Relaxed structures from a DFT study of N2O adsorbed on Rh(111)

They can include metastable forms and reference structures, such as a clean host or a free molecule. Learned potentials proposed many of the starting structures, and made any amorphous part.

A slab (N2ORh64), relaxed in rev-vdW-DF2 with the first 32 atoms held:
67
Lattice="10.7803 0 0 -5.3901 9.336 0 0 0 25" pbc="T T F"
Rh 0 1.556 6
Rh 2.695 1.556 6
Rh 5.39 1.556 6
Rh 8.085 1.556 6
Rh -1.347 3.89 6
Rh 1.347 3.89 6
Rh 4.043 3.89 6
Rh 6.738 3.89 6
Rh -2.695 6.224 6
Rh 0 6.224 6
Rh 2.695 6.224 6
Rh 5.39 6.224 6
Rh -4.043 8.558 6
Rh -1.348 8.558 6
Rh 1.348 8.558 6
Rh 4.043 8.558 6
Rh 1.347 0.778 8.2
Rh 4.043 0.778 8.2
Rh 6.738 0.778 8.2
Rh 9.433 0.778 8.2
Rh 0 3.112 8.2
Rh 2.695 3.112 8.2
Rh 5.39 3.112 8.2
Rh 8.085 3.112 8.2
Rh -1.347 5.446 8.2
Rh 1.347 5.446 8.2
Rh 4.043 5.446 8.2
Rh 6.738 5.446 8.2
Rh -2.695 7.78 8.2
Rh 0 7.78 8.2
Rh 2.695 7.78 8.2
Rh 5.39 7.78 8.2
Rh 5.386 -0.001 10.36
Rh 1.341 2.339 10.363
Rh 4.036 2.346 10.361
Rh 6.729 2.34 10.364
Rh 9.426 2.337 10.362
Rh -0.004 4.672 10.363
Rh 2.69 4.685 10.383
Rh 5.386 4.683 10.377
Rh 8.075 4.672 10.365
Rh -1.353 7.005 10.362
Rh 1.351 7.002 10.381
Rh 4.046 6.994 10.403
Rh 6.73 7.003 10.368
Rh -2.705 9.333 10.361
Rh 2.692 9.333 10.362
Rh 5.381 9.334 10.361
Rh -0.009 1.563 12.529
Rh 2.685 1.553 12.527
Rh 5.378 1.556 12.526
Rh 8.072 1.567 12.526
Rh -1.356 3.892 12.527
Rh 1.329 3.88 12.527
Rh 4.033 3.856 12.517
Rh 6.736 3.882 12.531
Rh -2.704 6.226 12.527
Rh -0.029 6.227 12.525
Rh -4.05 8.572 12.522
Rh -1.361 8.562 12.526
Rh 1.328 8.577 12.527
Rh 4.025 8.607 12.527
Rh 2.658 6.224 12.593
Rh 5.375 6.236 12.646
O 2.745 6.23 14.646
N 5.006 6.226 14.586
N 3.964 6.224 15.182

A slab (N2ORh64), relaxed in rev-vdW-DF2 with the first 32 atoms held:
67
Lattice="10.7803 0 0 -5.3901 9.336 0 0 0 25" pbc="T T F"
Rh 0 1.556 6
Rh 2.695 1.556 6
Rh 5.39 1.556 6
Rh 8.085 1.556 6
Rh -1.347 3.89 6
Rh 1.347 3.89 6
Rh 4.043 3.89 6
Rh 6.738 3.89 6
Rh -2.695 6.224 6
Rh 0 6.224 6
Rh 2.695 6.224 6
Rh 5.39 6.224 6
Rh -4.043 8.558 6
Rh -1.348 8.558 6
Rh 1.348 8.558 6
Rh 4.043 8.558 6
Rh 1.347 0.778 8.2
Rh 4.043 0.778 8.2
Rh 6.738 0.778 8.2
Rh 9.433 0.778 8.2
Rh 0 3.112 8.2
Rh 2.695 3.112 8.2
Rh 5.39 3.112 8.2
Rh 8.085 3.112 8.2
Rh -1.347 5.446 8.2
Rh 1.347 5.446 8.2
Rh 4.043 5.446 8.2
Rh 6.738 5.446 8.2
Rh -2.695 7.78 8.2
Rh 0 7.78 8.2
Rh 2.695 7.78 8.2
Rh 5.39 7.78 8.2
Rh 2.683 0.007 10.367
Rh 5.381 0.015 10.36
Rh 8.076 0.007 10.366
Rh 10.773 0.001 10.362
Rh 1.343 2.34 10.362
Rh 4.04 2.349 10.379
Rh 9.424 2.339 10.36
Rh 6.73 2.35 10.373
Rh -0.01 4.673 10.366
Rh 2.697 4.67 10.373
Rh 5.381 4.673 10.359
Rh 8.067 4.667 10.373
Rh -1.365 7.002 10.36
Rh 1.346 7.003 10.359
Rh 4.042 6.999 10.373
Rh 6.723 6.997 10.38
Rh 5.381 1.533 12.524
Rh 8.088 1.549 12.53
Rh -0.002 1.557 12.526
Rh 2.687 1.575 12.529
Rh -1.34 3.891 12.53
Rh 1.321 3.893 12.53
Rh -2.68 6.243 12.524
Rh -0.019 6.236 12.524
Rh 2.635 6.259 12.523
Rh -4.062 8.556 12.529
Rh -1.362 8.566 12.525
Rh 1.328 8.569 12.524
Rh 4.028 8.58 12.53
Rh 4.007 3.903 12.628
Rh 6.784 3.863 12.626
Rh 5.361 6.249 12.628
N 4.846 4.982 14.128
N 6.005 4.312 14.395
O 6.4 4.083 15.52

A slab (N2ORh64), relaxed in rev-vdW-DF2 with the first 32 atoms held:
67
Lattice="10.7803 0 0 -5.3901 9.336 0 0 0 25" pbc="T T F"
Rh 0 1.556 6
Rh 2.695 1.556 6
Rh 5.39 1.556 6
Rh 8.085 1.556 6
Rh -1.347 3.89 6
Rh 1.347 3.89 6
Rh 4.043 3.89 6
Rh 6.738 3.89 6
Rh -2.695 6.224 6
Rh 0 6.224 6
Rh 2.695 6.224 6
Rh 5.39 6.224 6
Rh -4.043 8.558 6
Rh -1.348 8.558 6
Rh 1.348 8.558 6
Rh 4.043 8.558 6
Rh 1.347 0.778 8.2
Rh 4.043 0.778 8.2
Rh 6.738 0.778 8.2
Rh 9.433 0.778 8.2
Rh 0 3.112 8.2
Rh 2.695 3.112 8.2
Rh 5.39 3.112 8.2
Rh 8.085 3.112 8.2
Rh -1.347 5.446 8.2
Rh 1.347 5.446 8.2
Rh 4.043 5.446 8.2
Rh 6.738 5.446 8.2
Rh -2.695 7.78 8.2
Rh 0 7.78 8.2
Rh 2.695 7.78 8.2
Rh 5.39 7.78 8.2
Rh 2.689 0.003 10.364
Rh 5.388 0.005 10.364
Rh 8.08 0.015 10.386
Rh 10.771 0.005 10.363
Rh 1.337 2.337 10.364
Rh 4.042 2.336 10.363
Rh 6.741 2.332 10.386
Rh 9.417 2.331 10.386
Rh -0.008 4.668 10.363
Rh 2.69 4.671 10.363
Rh 5.388 4.667 10.363
Rh 8.08 4.668 10.363
Rh -1.354 7.006 10.364
Rh 1.344 7.009 10.363
Rh 4.035 7.009 10.364
Rh 6.732 7.006 10.364
Rh 0.017 1.56 12.526
Rh 2.687 1.561 12.528
Rh 5.357 1.559 12.527
Rh -1.347 3.914 12.523
Rh 1.342 3.897 12.53
Rh 4.031 3.897 12.53
Rh 6.718 3.917 12.526
Rh -2.703 6.232 12.531
Rh -0.008 6.229 12.53
Rh 2.687 6.226 12.53
Rh 5.381 6.229 12.528
Rh 1.328 8.546 12.523
Rh 4.048 8.542 12.526
Rh -4.048 8.561 12.531
Rh -1.358 8.561 12.531
Rh 8.079 1.56 12.667
N 8.068 1.579 14.655
N 8.069 1.6 15.793
O 8.071 1.623 16.985

A slab (N2ORh64), relaxed in rev-vdW-DF2 with the first 32 atoms held:
67
Lattice="10.7803 0 0 -5.3901 9.336 0 0 0 25" pbc="T T F"
Rh 0 1.556 6
Rh 2.695 1.556 6
Rh 5.39 1.556 6
Rh 8.085 1.556 6
Rh -1.347 3.89 6
Rh 1.347 3.89 6
Rh 4.043 3.89 6
Rh 6.738 3.89 6
Rh -2.695 6.224 6
Rh 0 6.224 6
Rh 2.695 6.224 6
Rh 5.39 6.224 6
Rh -4.043 8.558 6
Rh -1.348 8.558 6
Rh 1.348 8.558 6
Rh 4.043 8.558 6
Rh 1.347 0.778 8.2
Rh 4.043 0.778 8.2
Rh 6.738 0.778 8.2
Rh 9.433 0.778 8.2
Rh 0 3.112 8.2
Rh 2.695 3.112 8.2
Rh 5.39 3.112 8.2
Rh 8.085 3.112 8.2
Rh -1.347 5.446 8.2
Rh 1.347 5.446 8.2
Rh 4.043 5.446 8.2
Rh 6.738 5.446 8.2
Rh -2.695 7.78 8.2
Rh 0 7.78 8.2
Rh 2.695 7.78 8.2
Rh 5.39 7.78 8.2
Rh 2.69 0.006 10.36
Rh 5.385 0.01 10.357
Rh -1.335 2.317 10.391
Rh 1.321 2.318 10.401
Rh 4.028 2.345 10.361
Rh 6.735 2.343 10.36
Rh -0.006 4.66 10.365
Rh 2.685 4.67 10.368
Rh 5.382 4.702 10.402
Rh 8.082 4.663 10.368
Rh -1.352 7.003 10.361
Rh 1.343 7.002 10.36
Rh 4.041 7.005 10.365
Rh 6.736 7.002 10.352
Rh 2.695 9.333 10.375
Rh 5.392 9.329 10.356
Rh 2.704 1.558 12.527
Rh 5.371 1.572 12.523
Rh 8.03 1.58 12.521
Rh -1.36 3.882 12.537
Rh 1.335 3.883 12.535
Rh 4.03 3.906 12.533
Rh 6.713 3.913 12.536
Rh -2.655 6.191 12.526
Rh -0.007 6.218 12.525
Rh 2.642 6.206 12.533
Rh -3.943 8.543 12.55
Rh -1.345 8.564 12.527
Rh 1.299 8.559 12.526
Rh 3.917 8.588 12.569
Rh -0.023 1.533 12.654
Rh 5.375 6.23 12.667
N 5.486 7.947 13.829
N 4.715 8.808 14.543
O -0.187 0.718 14.568
